Relaxed point defects in LiTi2Cu3O6 (C2/m)

Each is one defect in a periodic cell, named by the atoms that it adds and removes. Nearby atoms may have rearranged, and its site needn't be the most stable one. Unless it was free, the lattice is the bulk crystal's, which may come from another functional.

Ti in place of one Li atom (Cu48Li15O96Ti33, charge +3), relaxed in r2SCAN:
192
Lattice="-10.3663 8.9537 0.0067 -10.3663 -8.9537 0.0067 -8.6427 0 11.4279" pbc="T T T"
Ti -10.365 -5.856 0.012
Li -7.774 -4.461 0.01
Ti -5.242 -2.998 0.006
Ti -18.049 -1.55 0.011
Ti -7.775 -1.48 0.021
Ti -2.684 -1.549 0.016
Li -10.366 0 0.006
Li -5.204 0 0.009
Ti 0 0 0
Ti -7.775 1.482 0.014
Ti -10.366 2.918 0.01
Ti -5.242 2.999 0.015
Li -7.774 4.462 0.01
O -11.215 -7.487 1.017
O -13.865 -6.061 1.045
O -8.703 -6.08 1.009
O -16.293 -4.473 1.043
O -13.882 -2.89 1.044
O -8.7 -2.891 1.029
O -16.477 -1.571 1.043
O -11.286 -1.584 1.043
O -6.099 -1.586 1.035
O -19.027 0 1.016
O -13.689 0.001 1.042
O -8.518 0.001 1.047
O -3.311 0.002 1.02
O -16.481 1.572 1.041
O -11.287 1.583 1.043
O -6.101 1.585 1.035
O -13.881 2.89 1.044
O -8.699 2.891 1.03
O -16.293 4.475 1.042
O -11.112 4.49 1.049
O -13.866 6.058 1.048
O -8.705 6.08 1.01
O -11.215 7.488 1.017
O -11.114 -4.487 1.051
Cu -3.428 0.002 2.85
Cu -11.215 -7.476 2.867
Cu -13.819 -5.976 2.874
Cu -16.42 -4.472 2.864
Cu -11.235 -4.472 2.874
Cu -13.818 -2.961 2.872
Cu -8.64 -2.965 2.858
Cu -19.022 -2.939 2.851
Cu -16.412 -1.496 2.87
Cu -11.235 -1.501 2.872
Cu -6.049 -1.505 2.862
Cu -19.039 0 2.864
Cu -13.816 0 2.865
Cu -8.645 0.001 2.87
Cu -16.414 1.498 2.868
Cu -11.235 1.5 2.872
Cu -6.05 1.505 2.862
Cu -19.019 2.938 2.85
Cu -13.818 2.963 2.872
Cu -8.64 2.967 2.859
Cu -16.42 4.473 2.864
Cu -11.233 4.473 2.873
Cu -13.822 5.972 2.876
Cu -11.214 7.476 2.868
O -13.763 -6.064 4.692
O -16.543 -4.474 4.678
O -11.357 -4.476 4.689
O -18.95 -2.882 4.676
O -13.762 -2.888 4.692
O -8.585 -2.887 4.68
O -21.544 -1.593 4.693
O -16.357 -1.585 4.688
O -11.173 -1.589 4.692
O -5.989 -1.586 4.681
O -19.131 0 4.682
O -13.952 0 4.68
O -8.768 0 4.685
O -3.586 0 4.668
O -21.544 1.593 4.693
O -16.357 1.586 4.686
O -11.173 1.59 4.691
O -5.989 1.587 4.681
O -18.95 2.883 4.676
O -13.762 2.89 4.692
O -8.585 2.888 4.681
O -16.543 4.475 4.678
O -11.357 4.476 4.688
O -13.764 6.063 4.694
Ti -14.688 -7.461 5.719
Ti -17.279 -5.969 5.712
Ti -12.096 -5.969 5.729
Li -14.687 -4.475 5.719
Li -9.504 -4.477 5.717
Ti -17.282 -2.981 5.714
Ti -12.093 -2.981 5.726
Ti -19.87 -1.496 5.723
Ti -14.688 -1.493 5.721
Ti -9.505 -1.496 5.718
Li -22.463 0 5.725
Li -17.278 0 5.72
Li -12.097 0 5.72
Li -6.912 0 5.715
Ti -19.87 1.496 5.722
Ti -14.688 1.493 5.719
Ti -9.505 1.496 5.717
Ti -17.282 2.981 5.714
Ti -12.093 2.982 5.726
Li -14.688 4.476 5.721
Li -9.504 4.477 5.717
Ti -17.279 5.97 5.711
Ti -12.096 5.97 5.728
Ti -14.688 7.462 5.721
O -15.611 -6.063 6.746
O -15.613 -2.889 6.748
O -18.202 -1.589 6.749
O -7.831 -1.593 6.747
O -18.202 1.589 6.748
O -7.831 1.593 6.747
O -15.613 2.889 6.748
O -15.613 6.064 6.748
O -18.018 -4.475 6.752
O -12.832 -4.474 6.762
O -20.79 -2.887 6.759
O -10.425 -2.882 6.764
O -23.386 -1.586 6.759
O -13.018 -1.585 6.754
O -25.79 0.001 6.772
O -20.607 0 6.755
O -15.423 0.001 6.76
O -10.244 0.001 6.758
O -23.386 1.587 6.759
O -13.018 1.585 6.752
O -20.79 2.887 6.76
O -10.425 2.883 6.764
O -18.018 4.476 6.751
O -12.832 4.474 6.762
Cu -18.161 -7.474 8.572
Cu -15.554 -5.972 8.564
Cu -18.141 -4.474 8.567
Cu -12.955 -4.473 8.576
Cu -20.735 -2.966 8.582
Cu -15.557 -2.962 8.568
Cu -10.356 -2.937 8.59
Cu -23.325 -1.504 8.578
Cu -18.14 -1.5 8.568
Cu -12.96 -1.497 8.572
Cu -25.947 -0.001 8.59
Cu -20.729 0 8.57
Cu -15.559 0 8.575
Cu -10.338 0 8.576
Cu -23.326 1.506 8.578
Cu -18.14 1.501 8.568
Cu -12.962 1.496 8.569
Cu -10.353 2.939 8.589
Cu -20.735 2.966 8.582
Cu -15.557 2.962 8.568
Cu -18.14 4.473 8.566
Cu -12.955 4.472 8.576
Cu -15.556 5.976 8.566
Cu -18.159 7.475 8.573
O -18.159 -7.487 10.423
O -20.67 -6.079 10.43
O -15.509 -6.057 10.392
O -18.263 -4.49 10.391
O -13.082 -4.475 10.398
O -20.676 -2.89 10.41
O -15.494 -2.89 10.396
O -23.274 -1.585 10.405
O -18.088 -1.582 10.397
O -12.894 -1.571 10.399
O -26.064 -0.001 10.42
O -20.857 -0.001 10.393
O -15.686 -0.001 10.398
O -10.348 0 10.424
O -23.276 1.587 10.405
O -18.09 1.584 10.397
O -12.898 1.572 10.396
O -20.675 2.891 10.411
O -15.492 2.891 10.397
O -18.261 4.488 10.389
O -13.082 4.473 10.398
O -20.672 6.081 10.431
O -15.51 6.061 10.394
O -18.159 7.487 10.423
Li -21.601 -4.461 11.431
Ti -24.133 -2.998 11.425
Ti -19.008 -2.918 11.431
Ti -21.6 -1.481 11.425
Li -24.171 0 11.431
Ti -26.691 1.549 11.425
Ti -21.601 1.481 11.419
Ti -11.326 1.55 11.428
Ti -24.133 2.999 11.434
Li -21.6 4.462 11.43
Ti -19.01 5.857 11.428

Li in place of one Ti atom (Cu48Li17O96Ti31, charge -3), relaxed in r2SCAN:
192
Lattice="-10.3663 8.9537 0.0067 -10.3663 -8.9537 0.0067 -8.6427 0 11.4279" pbc="T T T"
Li -10.365 -8.89 0.01
Li -12.907 -4.509 0.019
Ti -10.366 -3.171 0.007
Ti -5.187 -2.988 0.008
Ti -12.9 -1.517 0.032
Ti -2.615 -1.436 0.026
Li -10.366 -0.022 0.007
Li -5.173 0 0.009
Ti -12.975 1.49 0.017
Ti -18.302 1.586 0.014
Ti -15.599 2.945 0.04
Ti -10.366 2.99 0.008
Li -7.763 4.488 0.016
Ti -10.366 5.994 0.007
O -16.274 -4.48 1.041
O -13.878 -2.884 1.046
O -6.109 -1.594 1.029
O -11.294 -1.544 1.031
O -13.703 0.01 1.044
O -8.505 0.012 1.044
O -3.369 -0.027 1.03
O -16.433 1.568 1.034
O -11.284 1.589 1.035
O -6.114 1.593 1.042
O -13.87 2.898 1.036
O -8.699 2.895 1.033
O -11.107 4.477 1.044
O -13.885 6.054 1.037
O -8.701 6.068 1.029
O -11.292 7.362 1.046
O -11.338 -7.471 1.09
O -13.887 -6.055 1.051
O -8.594 -6.056 1.086
O -11.166 -4.392 1.092
O -8.685 -2.884 1.052
O -16.467 -1.599 1.05
O -18.881 -0.016 1.062
O -16.29 4.474 1.054
Cu -3.469 0.008 2.846
Cu -11.231 -7.478 2.88
Cu -13.816 -5.99 2.87
Cu -16.404 -4.481 2.855
Cu -11.26 -4.467 2.879
Cu -19.002 -2.957 2.855
Cu -13.81 -2.977 2.866
Cu -8.646 -2.97 2.87
Cu -16.417 -1.516 2.869
Cu -11.221 -1.517 2.85
Cu -6.051 -1.511 2.85
Cu -19 0.005 2.875
Cu -13.829 -0.002 2.862
Cu -8.633 -0.004 2.857
Cu -16.418 1.501 2.856
Cu -11.234 1.502 2.856
Cu -6.047 1.513 2.859
Cu -18.981 2.985 2.885
Cu -13.827 2.97 2.859
Cu -8.636 2.972 2.851
Cu -16.427 4.472 2.87
Cu -11.235 4.483 2.858
Cu -13.826 5.992 2.86
Cu -11.235 7.466 2.866
O -13.764 -6.061 4.698
O -16.538 -4.477 4.678
O -11.352 -4.483 4.703
O -18.949 -2.885 4.685
O -13.765 -2.895 4.695
O -8.586 -2.896 4.697
O -21.542 -1.58 4.7
O -16.359 -1.582 4.696
O -11.174 -1.594 4.683
O -5.991 -1.586 4.682
O -19.124 0.003 4.698
O -13.949 -0.001 4.686
O -8.765 -0.003 4.677
O -3.583 0.002 4.674
O -21.536 1.586 4.711
O -16.358 1.589 4.69
O -11.182 1.585 4.682
O -5.991 1.58 4.685
O -18.954 2.898 4.714
O -13.769 2.89 4.688
O -8.586 2.891 4.676
O -16.538 4.479 4.693
O -11.362 4.479 4.678
O -13.768 6.068 4.689
Ti -14.688 -7.461 5.72
Ti -17.281 -5.973 5.716
Ti -12.094 -5.973 5.728
Li -14.688 -4.479 5.721
Ti -17.281 -2.985 5.717
Ti -12.094 -2.986 5.724
Ti -19.868 -1.492 5.728
Ti -14.688 -1.499 5.722
Ti -9.507 -1.492 5.716
Li -22.462 0 5.73
Li -17.278 -0.001 5.729
Li -12.097 -0.001 5.713
Li -6.913 0 5.712
Ti -19.869 1.495 5.73
Ti -14.688 1.496 5.72
Ti -9.506 1.495 5.711
Ti -17.278 2.982 5.723
Ti -12.097 2.982 5.72
Li -19.87 4.478 5.74
Li -14.688 4.48 5.721
Li -9.505 4.478 5.703
Ti -17.279 5.975 5.725
Ti -12.096 5.975 5.717
Ti -14.688 7.466 5.722
O -15.611 -6.062 6.744
O -18.023 -4.482 6.739
O -20.79 -2.896 6.745
O -15.61 -2.895 6.747
O -13.016 -1.582 6.746
O -7.833 -1.58 6.743
O -10.251 0.003 6.745
O -7.839 1.586 6.731
O -10.421 2.898 6.729
O -12.837 4.479 6.749
O -12.837 -4.477 6.764
O -10.426 -2.886 6.757
O -23.384 -1.586 6.76
O -18.202 -1.595 6.759
O -25.792 0.002 6.768
O -20.61 -0.003 6.765
O -15.426 -0.001 6.756
O -23.385 1.58 6.757
O -18.193 1.585 6.76
O -13.017 1.589 6.752
O -20.789 2.891 6.767
O -15.606 2.89 6.755
O -18.013 4.48 6.764
O -15.607 6.068 6.753
Cu -18.145 -7.48 8.562
Cu -15.559 -5.989 8.572
Cu -18.114 -4.466 8.563
Cu -12.971 -4.481 8.587
Cu -20.73 -2.971 8.572
Cu -15.567 -2.977 8.576
Cu -10.373 -2.957 8.587
Cu -23.324 -1.511 8.592
Cu -18.154 -1.518 8.592
Cu -12.958 -1.516 8.573
Cu -25.907 0.008 8.596
Cu -20.743 -0.003 8.585
Cu -15.546 -0.002 8.581
Cu -10.376 0.005 8.567
Cu -23.329 1.512 8.583
Cu -18.142 1.502 8.586
Cu -12.958 1.502 8.586
Cu -20.739 2.972 8.591
Cu -15.548 2.97 8.584
Cu -10.394 2.985 8.557
Cu -18.14 4.483 8.584
Cu -12.948 4.472 8.573
Cu -15.549 5.993 8.582
Cu -18.141 7.468 8.577
O -18.21 -4.393 10.349
O -18.039 -7.47 10.352
O -20.779 -6.056 10.356
O -15.489 -6.055 10.391
O -13.101 -4.48 10.401
O -20.691 -2.884 10.39
O -15.497 -2.884 10.396
O -23.267 -1.594 10.414
O -12.909 -1.599 10.392
O -18.081 -1.544 10.411
O -26.008 -0.027 10.412
O -20.87 0.012 10.398
O -15.672 0.011 10.398
O -10.496 -0.016 10.38
O -23.261 1.593 10.4
O -18.091 1.589 10.407
O -12.942 1.569 10.408
O -20.677 2.895 10.41
O -15.506 2.898 10.407
O -18.269 4.477 10.399
O -13.085 4.474 10.388
O -20.674 6.068 10.413
O -15.491 6.054 10.405
O -18.083 7.362 10.397
Li -19.012 -5.977 11.428
Li -16.469 -4.51 11.428
Ti -24.189 -2.988 11.433
Ti -16.476 -1.517 11.411
Ti -26.761 -1.436 11.417
Li -24.203 0.001 11.434
Ti -16.4 1.49 11.425
Ti -11.074 1.586 11.427
Ti -13.777 2.945 11.403
Li -21.613 4.488 11.427

Cu in place of one Ti atom (Cu49Li16O96Ti31, charge -2, atomic moments summing to 1 μB), relaxed in r2SCAN:
192
Lattice="-10.3663 8.9537 0.0067 -10.3663 -8.9537 0.0067 -8.6427 0 11.4279" pbc="T T T"
Li -10.369 -8.952 0.01
Cu -10.363 -5.999 0.007
Li -12.915 -4.497 0.029
Ti -5.197 -2.988 0.008
Ti -12.911 -1.51 0.029
Ti -2.613 -1.474 0.016
Li -15.561 -0.004 0.011
Li -10.366 -0.013 0.008
Ti -12.975 1.489 0.018
Ti -2.476 1.524 0.035
Ti -15.592 2.953 0.033
Ti -10.366 2.979 0.007
Li -7.76 4.477 0.005
O -8.689 -6.061 1.032
O -16.268 -4.486 1.033
O -13.877 -2.885 1.044
O -8.686 -2.879 1.046
O -16.466 -1.605 1.044
O -6.109 -1.593 1.029
O -11.289 -1.548 1.026
O -13.707 0.006 1.046
O -8.498 0.015 1.043
O -3.372 -0.036 1.026
O -16.477 1.579 1.034
O -11.288 1.585 1.038
O -6.101 1.589 1.029
O -13.886 2.891 1.043
O -8.693 2.892 1.026
O -16.31 4.47 1.047
O -11.104 4.468 1.045
O -13.889 6.045 1.038
O -8.698 6.056 1.027
O -11.296 7.343 1.042
O -11.355 -7.546 1.122
O -13.874 -6.07 1.052
O -11.165 -4.375 1.099
O -18.875 -0.021 1.054
Cu -16.398 -4.483 2.847
Cu -11.222 -1.52 2.849
Cu -3.474 -0.01 2.847
Cu -6.038 1.503 2.848
Cu -8.638 2.968 2.847
Cu -11.239 -7.522 2.912
Cu -13.814 -5.993 2.874
Cu -11.26 -4.453 2.89
Cu -19.003 -2.967 2.854
Cu -13.808 -2.977 2.866
Cu -8.644 -2.963 2.865
Cu -16.413 -1.517 2.863
Cu -6.05 -1.512 2.851
Cu -18.996 -0.003 2.871
Cu -13.826 -0.005 2.863
Cu -8.632 -0.002 2.857
Cu -16.433 1.5 2.855
Cu -11.235 1.502 2.861
Cu -19.047 2.966 2.854
Cu -13.828 2.967 2.866
Cu -16.432 4.474 2.863
Cu -11.231 4.473 2.862
Cu -13.828 5.981 2.861
Cu -11.238 7.448 2.864
O -13.758 -6.067 4.701
O -16.533 -4.479 4.667
O -11.354 -4.49 4.71
O -18.95 -2.887 4.681
O -13.764 -2.897 4.693
O -8.585 -2.898 4.692
O -21.541 -1.586 4.698
O -16.357 -1.583 4.688
O -11.175 -1.598 4.681
O -5.991 -1.592 4.681
O -19.127 -0.002 4.693
O -13.948 -0.003 4.685
O -8.769 -0.007 4.675
O -3.582 -0.005 4.674
O -21.544 1.577 4.731
O -16.356 1.583 4.684
O -11.18 1.585 4.688
O -5.986 1.574 4.673
O -18.956 2.883 4.687
O -13.763 2.887 4.693
O -8.592 2.886 4.671
O -16.541 4.475 4.684
O -11.358 4.47 4.683
O -13.767 6.06 4.688
Ti -14.688 -7.465 5.719
Ti -17.279 -5.977 5.693
Ti -12.096 -5.976 5.746
Li -14.688 -4.482 5.718
Ti -17.279 -2.986 5.705
Ti -12.095 -2.988 5.724
Ti -19.866 -1.497 5.728
Ti -14.687 -1.5 5.719
Ti -9.508 -1.497 5.713
Li -22.463 -0.006 5.738
Li -17.278 -0.005 5.725
Li -12.096 -0.005 5.714
Li -6.912 -0.005 5.705
Ti -19.867 1.489 5.731
Ti -14.687 1.493 5.719
Ti -9.507 1.489 5.713
Ti -17.281 2.978 5.708
Ti -12.093 2.977 5.733
Li -19.87 4.472 5.731
Li -14.687 4.474 5.719
Li -9.505 4.472 5.706
Ti -17.281 5.969 5.723
Ti -12.094 5.969 5.714
Ti -14.688 7.458 5.72
O -15.617 -6.066 6.738
O -18.023 -4.488 6.718
O -20.789 -2.899 6.746
O -15.612 -2.897 6.741
O -13.017 -1.586 6.746
O -7.834 -1.587 6.742
O -10.248 -0.004 6.747
O -7.831 1.581 6.717
O -15.611 2.887 6.746
O -15.609 6.06 6.749
O -12.841 -4.477 6.768
O -10.426 -2.889 6.754
O -23.384 -1.593 6.758
O -18.198 -1.599 6.756
O -25.793 -0.005 6.765
O -20.604 -0.009 6.767
O -15.427 -0.004 6.753
O -23.391 1.576 6.767
O -18.193 1.585 6.753
O -13.019 1.582 6.755
O -20.783 2.889 6.769
O -10.42 2.884 6.754
O -18.016 4.471 6.755
O -12.834 4.475 6.753
Cu -18.151 -7.499 8.542
Cu -18.101 -4.436 8.534
Cu -15.562 -5.991 8.564
Cu -12.977 -4.483 8.589
Cu -20.731 -2.965 8.572
Cu -15.567 -2.974 8.569
Cu -10.374 -2.969 8.581
Cu -23.324 -1.514 8.588
Cu -18.15 -1.514 8.588
Cu -12.96 -1.521 8.571
Cu -25.907 -0.006 8.591
Cu -20.74 -0.004 8.585
Cu -15.549 -0.005 8.575
Cu -10.381 -0.005 8.569
Cu -23.338 1.504 8.591
Cu -18.139 1.501 8.58
Cu -12.942 1.5 8.585
Cu -20.737 2.969 8.593
Cu -15.547 2.968 8.573
Cu -10.33 2.962 8.588
Cu -18.144 4.472 8.576
Cu -12.943 4.474 8.574
Cu -15.548 5.983 8.576
Cu -18.141 7.449 8.575
O -18.046 -7.513 10.338
O -18.185 -4.34 10.319
O -20.682 -6.067 10.41
O -15.503 -6.07 10.387
O -13.109 -4.488 10.403
O -20.687 -2.883 10.391
O -15.497 -2.88 10.392
O -23.265 -1.593 10.409
O -12.91 -1.608 10.39
O -18.085 -1.537 10.413
O -26.017 -0.028 10.41
O -20.875 0.013 10.399
O -15.667 0.009 10.393
O -10.502 -0.024 10.385
O -23.274 1.587 10.41
O -18.088 1.586 10.402
O -12.899 1.579 10.405
O -20.683 2.891 10.414
O -15.49 2.893 10.396
O -18.272 4.467 10.393
O -13.065 4.471 10.39
O -15.488 6.049 10.399
O -20.679 6.054 10.408
O -18.083 7.348 10.397
Li -16.456 -4.491 11.408
Ti -19.003 -3.111 11.425
Ti -24.179 -2.989 11.427
Ti -26.766 -1.473 11.425
Ti -16.462 -1.505 11.411
Li -13.816 -0.004 11.425
Ti -26.897 1.53 11.409
Ti -16.4 1.492 11.42
Ti -13.781 2.952 11.406
Li -21.616 4.476 11.433
Ti -19.011 5.972 11.431

One Li vacancy (Cu48Li15O96Ti32, charge -1), loosely relaxed in r2SCAN:
191
Lattice="-10.3663 8.9537 0.0067 -10.3663 -8.9537 0.0067 -8.6427 0 11.4279" pbc="T T T"
Ti -10.366 -6.01 0.006
Li -12.954 -4.484 0.01
Ti -15.563 -2.977 0.011
Ti -10.365 -3.004 0.006
Ti -18.165 -1.476 0.014
Ti -12.958 -1.497 0.014
Li -15.556 0.001 0.011
Li -10.365 0.001 0.006
Ti -18.168 1.476 0.016
Ti -12.958 1.499 0.014
Ti -15.565 2.977 0.011
Ti -10.365 3.006 0.006
Li -12.954 4.486 0.01
Ti -10.365 6.012 0.007
O -13.888 -6.064 1.039
O -8.702 -6.073 1.046
O -16.289 -4.475 1.046
O -11.1 -4.471 1.043
O -13.873 -2.892 1.04
O -8.693 -2.89 1.035
O -16.462 -1.593 1.042
O -11.287 -1.584 1.033
O -6.106 -1.585 1.034
O -13.698 0 1.047
O -8.51 0.001 1.036
O -3.318 0 1.044
O -16.463 1.594 1.042
O -11.287 1.585 1.033
O -6.105 1.586 1.034
O -13.874 2.893 1.039
O -8.693 2.891 1.035
O -16.289 4.476 1.045
O -11.1 4.472 1.043
O -13.887 6.065 1.038
O -8.701 6.073 1.045
O -11.339 -7.28 1.074
O -18.774 0 1.091
O -11.339 7.281 1.074
Cu -11.243 -7.428 2.88
Cu -13.823 -5.988 2.862
Cu -16.412 -4.475 2.864
Cu -11.232 -4.478 2.86
Cu -19.006 -2.968 2.875
Cu -13.822 -2.97 2.862
Cu -8.638 -2.972 2.856
Cu -16.411 -1.512 2.865
Cu -11.232 -1.51 2.855
Cu -6.045 -1.51 2.855
Cu -18.979 -0.001 2.89
Cu -13.825 0 2.864
Cu -8.636 0 2.85
Cu -3.454 0 2.861
Cu -16.411 1.512 2.865
Cu -11.232 1.511 2.855
Cu -6.045 1.511 2.855
Cu -19.006 2.969 2.875
Cu -13.823 2.971 2.862
Cu -8.637 2.973 2.856
Cu -16.413 4.476 2.863
Cu -11.232 4.479 2.861
Cu -13.822 5.989 2.861
Cu -11.243 7.429 2.88
O -13.764 -6.064 4.689
O -16.54 -4.476 4.685
O -11.36 -4.479 4.681
O -18.95 -2.889 4.7
O -13.767 -2.89 4.688
O -8.582 -2.896 4.68
O -21.539 -1.579 4.709
O -16.358 -1.587 4.692
O -11.178 -1.587 4.68
O -5.988 -1.588 4.681
O -19.134 0 4.704
O -13.949 0 4.684
O -8.766 0.001 4.668
O -3.578 0.001 4.68
O -21.539 1.58 4.709
O -16.358 1.588 4.692
O -11.178 1.588 4.68
O -5.988 1.589 4.681
O -18.95 2.89 4.7
O -13.767 2.891 4.688
O -8.582 2.897 4.681
O -16.54 4.476 4.685
O -11.36 4.48 4.681
O -13.764 6.065 4.688
Ti -14.687 -7.459 5.719
Ti -17.278 -5.971 5.719
Ti -12.095 -5.971 5.723
Li -14.687 -4.477 5.72
Li -9.504 -4.476 5.717
Ti -17.277 -2.982 5.723
Ti -12.096 -2.982 5.715
Ti -19.87 -1.495 5.739
Ti -14.687 -1.494 5.72
Ti -9.503 -1.495 5.702
Li -22.462 0 5.737
Li -17.277 0 5.727
Li -12.096 0.001 5.714
Li -6.912 0 5.703
Ti -19.87 1.496 5.738
Ti -14.687 1.494 5.72
Ti -9.503 1.496 5.701
Ti -17.277 2.983 5.725
Ti -12.097 2.983 5.717
Li -14.687 4.478 5.72
Li -9.504 4.477 5.717
Ti -17.278 5.972 5.718
Ti -12.095 5.972 5.721
Ti -14.687 7.46 5.72
O -10.423 -2.889 6.74
O -13.016 -1.587 6.748
O -7.835 -1.579 6.731
O -10.239 0.001 6.736
O -13.016 1.587 6.748
O -7.835 1.58 6.731
O -10.423 2.889 6.74
O -15.61 -6.064 6.751
O -18.014 -4.479 6.759
O -12.833 -4.475 6.756
O -20.791 -2.896 6.76
O -15.607 -2.891 6.752
O -23.386 -1.588 6.759
O -18.196 -1.588 6.76
O -25.795 0 6.76
O -20.608 0 6.772
O -15.425 0.001 6.756
O -23.386 1.589 6.76
O -18.196 1.588 6.76
O -20.791 2.897 6.76
O -15.607 2.891 6.752
O -18.014 4.48 6.759
O -12.834 4.476 6.755
O -15.61 6.064 6.751
Cu -18.132 -7.43 8.56
Cu -15.551 -5.988 8.578
Cu -18.142 -4.478 8.58
Cu -12.961 -4.475 8.577
Cu -20.736 -2.972 8.584
Cu -15.551 -2.97 8.578
Cu -10.367 -2.968 8.565
Cu -23.328 -1.51 8.585
Cu -18.141 -1.51 8.585
Cu -12.964 -1.511 8.575
Cu -25.919 0.001 8.579
Cu -20.738 0.001 8.59
Cu -15.548 0.001 8.576
Cu -10.392 0.002 8.55
Cu -23.329 1.511 8.585
Cu -18.141 1.511 8.585
Cu -12.963 1.513 8.575
Cu -20.736 2.973 8.584
Cu -15.551 2.971 8.578
Cu -10.367 2.968 8.565
Cu -18.142 4.479 8.58
Cu -12.961 4.476 8.576
Cu -15.55 5.988 8.578
Cu -18.131 7.431 8.56
O -10.599 0.001 10.348
O -18.035 -7.281 10.366
O -20.672 -6.073 10.395
O -15.487 -6.064 10.401
O -18.273 -4.471 10.397
O -13.084 -4.475 10.395
O -20.68 -2.89 10.405
O -15.5 -2.891 10.4
O -23.268 -1.585 10.406
O -18.087 -1.584 10.407
O -12.912 -1.593 10.398
O -26.056 0.001 10.396
O -20.864 0.001 10.405
O -15.675 0.001 10.393
O -23.268 1.586 10.406
O -18.087 1.585 10.407
O -12.911 1.594 10.398
O -20.681 2.891 10.405
O -15.5 2.893 10.4
O -18.273 4.472 10.397
O -13.084 4.476 10.394
O -20.671 6.074 10.394
O -15.485 6.064 10.401
O -18.035 7.281 10.366
Li -16.419 -4.485 11.43
Ti -13.809 -2.977 11.429
Ti -16.415 -1.498 11.426
Ti -11.207 -1.475 11.422
Li -13.818 0 11.429
Ti -16.415 1.498 11.426
Ti -11.208 1.477 11.426
Ti -13.81 2.977 11.429
Li -16.419 4.485 11.43
